Relaxed structures: Fm-3m Ag(100) on Cmcm CrB(010)

5 cells of Ag(100) on 5 of CrB(010), with [03-1] along [10-2]; the film is strained by +0.6% and +0.4% in the plane and −0.8% along its normal. The learned potential PET-MAD placed the film on the substrate, for up to three pairs of terminations. DFT then relaxed up to 6 Å on each side of the interface, with the rest of the substrate held and the rest of the film rigid, and the same atoms of each slab alone.

The interface (Ag30B30Cr30), relaxed in r2SCAN+rVV10:
90
Lattice="-5.7972 2.9047 0 -2.8986 -5.8094 0 0 0 35.84" pbc="T T F"
Cr -6.523 -2.906 6.827
Cr -3.624 -2.906 6.827
Cr -6.523 -0.002 6.827
Cr -3.624 -0.002 6.827
Cr -0.726 -0.002 6.827
B -5.072 -4.359 7.257
B -7.971 -1.455 7.257
B -5.072 -1.455 7.257
B -2.173 -1.455 7.257
B -5.072 1.45 7.257
B -3.623 -4.357 8.342
B -6.522 -1.452 8.342
B -3.623 -1.453 8.342
B -0.725 -1.452 8.342
B -3.623 1.452 8.342
Cr -7.97 -2.903 8.988
Cr -5.072 -2.903 8.988
Cr -2.173 -2.903 8.988
Cr -5.071 0.002 8.988
Cr -2.173 0.002 8.988
Cr -3.622 -4.356 10.592
Cr -6.521 -1.452 10.592
Cr -3.622 -1.452 10.592
Cr -6.521 1.453 10.592
Cr -3.622 1.453 10.592
B -7.971 -2.905 11.214
B -5.073 -2.905 11.214
B -2.174 -2.905 11.214
B -5.073 0 11.214
B -2.174 0 11.214
B -6.522 -2.905 12.231
B -3.623 -2.905 12.231
B -6.522 0 12.231
B -3.623 0 12.231
B -0.725 0 12.231
Cr -5.072 -4.358 12.864
Cr -2.175 -4.358 12.863
Cr -5.073 -1.452 12.859
Cr -2.173 -1.452 12.863
Cr -5.074 1.453 12.864
Cr -6.524 -2.911 14.467
Cr -3.618 -2.909 14.466
Cr -6.527 0.003 14.466
Cr -3.622 0.007 14.466
Cr -0.725 0 14.478
B -5.07 -4.357 15.141
B -7.972 -1.464 15.137
B -5.073 -1.453 15.104
B -2.174 -1.441 15.136
B -5.075 1.453 15.141
B -6.525 -1.459 16.149
B -3.621 -1.446 16.147
B -3.621 -4.367 16.171
B -0.727 -1.443 16.171
B -3.624 1.452 16.162
Cr -5.058 -2.881 16.642
Cr -5.087 -0.024 16.642
Cr -7.951 -2.917 16.7
Cr -2.174 -2.904 16.651
Cr -2.196 0.011 16.697
Ag -3.294 -1.639 18.766
Ag -6.888 -1.277 18.772
Ag -0.739 -0.006 18.984
Ag -5.391 -3.655 19.064
Ag -4.809 0.725 19.078
Ag -3.301 -3.749 20.884
Ag -1.098 -2.076 20.89
Ag -7.417 -3.133 21.011
Ag -5.093 -1.463 20.957
Ag -2.77 0.214 21.009
Ag -5.371 -3.502 22.956
Ag -3.07 -1.771 22.985
Ag -7.122 -1.15 22.984
Ag -0.747 -0.008 22.966
Ag -4.82 0.58 22.954
Ag -3.356 -3.784 24.983
Ag -7.414 -3.204 24.983
Ag -1.037 -2.042 24.983
Ag -5.096 -1.461 24.983
Ag -2.777 0.282 24.983
Ag -5.389 -3.496 27.017
Ag -3.07 -1.753 27.017
Ag -7.128 -1.172 27.017
Ag -0.751 -0.01 27.017
Ag -4.809 0.571 27.017
Ag -3.361 -3.785 29.009
Ag -7.419 -3.204 29.009
Ag -1.042 -2.042 29.009
Ag -5.1 -1.462 29.009
Ag -2.781 0.281 29.009

The strained slab of Fm-3m Ag(100) alone (Ag30), relaxed in r2SCAN+rVV10:
30
Lattice="-5.7972 2.9047 0 -2.8986 -5.8094 0 0 0 24" pbc="T T F"
Ag -5.389 -3.493 6.962
Ag -3.07 -1.751 6.962
Ag -7.128 -1.17 6.962
Ag -0.751 -0.008 6.962
Ag -4.809 0.573 6.962
Ag -3.359 -3.785 8.954
Ag -7.417 -3.204 8.954
Ag -1.04 -2.042 8.954
Ag -5.098 -1.461 8.954
Ag -2.779 0.282 8.954
Ag -5.386 -3.495 10.988
Ag -3.067 -1.752 10.988
Ag -7.125 -1.171 10.988
Ag -0.748 -0.009 10.988
Ag -4.806 0.572 10.988
Ag -3.355 -3.785 13.012
Ag -7.413 -3.204 13.012
Ag -1.036 -2.042 13.012
Ag -5.095 -1.461 13.012
Ag -2.776 0.282 13.012
Ag -5.388 -3.497 15.046
Ag -3.069 -1.754 15.046
Ag -7.127 -1.173 15.046
Ag -0.75 -0.011 15.046
Ag -4.808 0.57 15.046
Ag -3.36 -3.786 17.038
Ag -7.418 -3.205 17.038
Ag -1.041 -2.043 17.038
Ag -5.099 -1.462 17.038
Ag -2.78 0.281 17.038

The interface (Ag30B30Cr30), relaxed in r2SCAN+rVV10:
90
Lattice="-5.7972 2.9047 0 -2.8986 -5.8094 0 0 0 35.84" pbc="T T F"
B -6.52 -2.905 6.72
B -3.621 -2.905 6.72
B -6.52 0 6.72
B -3.621 0 6.72
B -0.722 0 6.72
Cr -5.07 -4.357 7.071
Cr -7.969 -1.453 7.071
Cr -5.07 -1.452 7.071
Cr -2.172 -1.452 7.071
Cr -5.07 1.452 7.071
Cr -6.522 -2.906 8.797
Cr -3.623 -2.906 8.797
Cr -6.522 -0.002 8.797
Cr -3.623 -0.002 8.797
Cr -0.725 -0.002 8.797
B -5.073 -4.358 9.348
B -2.174 -4.358 9.348
B -5.073 -1.454 9.348
B -2.174 -1.454 9.348
B -5.073 1.451 9.348
B -3.624 -4.357 10.406
B -6.522 -1.453 10.406
B -3.624 -1.453 10.406
B -0.725 -1.453 10.406
B -3.624 1.452 10.406
Cr -7.971 -2.905 11.023
Cr -5.073 -2.905 11.023
Cr -2.174 -2.905 11.023
Cr -5.073 0 11.023
Cr -2.174 0 11.023
Cr -3.626 -4.357 12.648
Cr -6.518 -1.453 12.649
Cr -3.629 -1.455 12.645
Cr -6.52 1.453 12.638
Cr -3.62 1.455 12.647
B -7.968 -2.901 13.274
B -5.074 -2.905 13.286
B -2.176 -2.91 13.268
B -5.07 -0.003 13.274
B -2.177 0.005 13.271
B -6.522 -2.9 14.315
B -3.622 -2.912 14.305
B -6.518 0.001 14.287
B -3.625 -0.001 14.3
B -0.729 0.001 14.291
Cr -5.08 -4.351 14.917
Cr -7.969 -1.455 14.908
Cr -5.069 -1.458 14.918
Cr -2.181 -1.455 14.867
Cr -5.064 1.457 14.883
Cr -6.515 0.003 16.519
Cr -0.736 -0.001 16.531
Cr -6.529 -2.903 16.633
Cr -3.614 -2.905 16.588
Cr -3.622 -0.004 16.578
B -2.153 -1.457 16.932
B -5.103 1.453 16.981
B -5.071 -4.378 17.094
B -2.173 -4.345 17.06
B -5.069 -1.435 17.098
Ag -4.913 -2.942 19.042
Ag -3.136 -5.188 19.103
Ag -2.559 -1.198 19.073
Ag -6.615 -0.678 19.101
Ag -4.34 1.162 19.067
Ag -2.873 -3.202 21.116
Ag -6.911 -2.656 21.133
Ag -4.589 -0.89 21.099
Ag -2.288 0.839 21.097
Ag -6.346 1.425 21.091
Ag -3.155 -5.254 23.125
Ag -4.889 -2.931 23.134
Ag -2.569 -1.184 23.138
Ag -6.628 -0.605 23.124
Ag -4.314 1.131 23.135
Ag -2.861 -3.221 25.146
Ag -6.919 -2.64 25.146
Ag -4.601 -0.897 25.146
Ag -2.282 0.846 25.146
Ag -6.34 1.427 25.146
Ag -3.155 -5.256 27.18
Ag -4.894 -2.932 27.18
Ag -2.575 -1.19 27.18
Ag -6.633 -0.609 27.18
Ag -4.314 1.134 27.18
Ag -2.866 -3.222 29.172
Ag -6.924 -2.641 29.172
Ag -4.605 -0.898 29.172
Ag -2.286 0.845 29.172
Ag -6.345 1.426 29.172
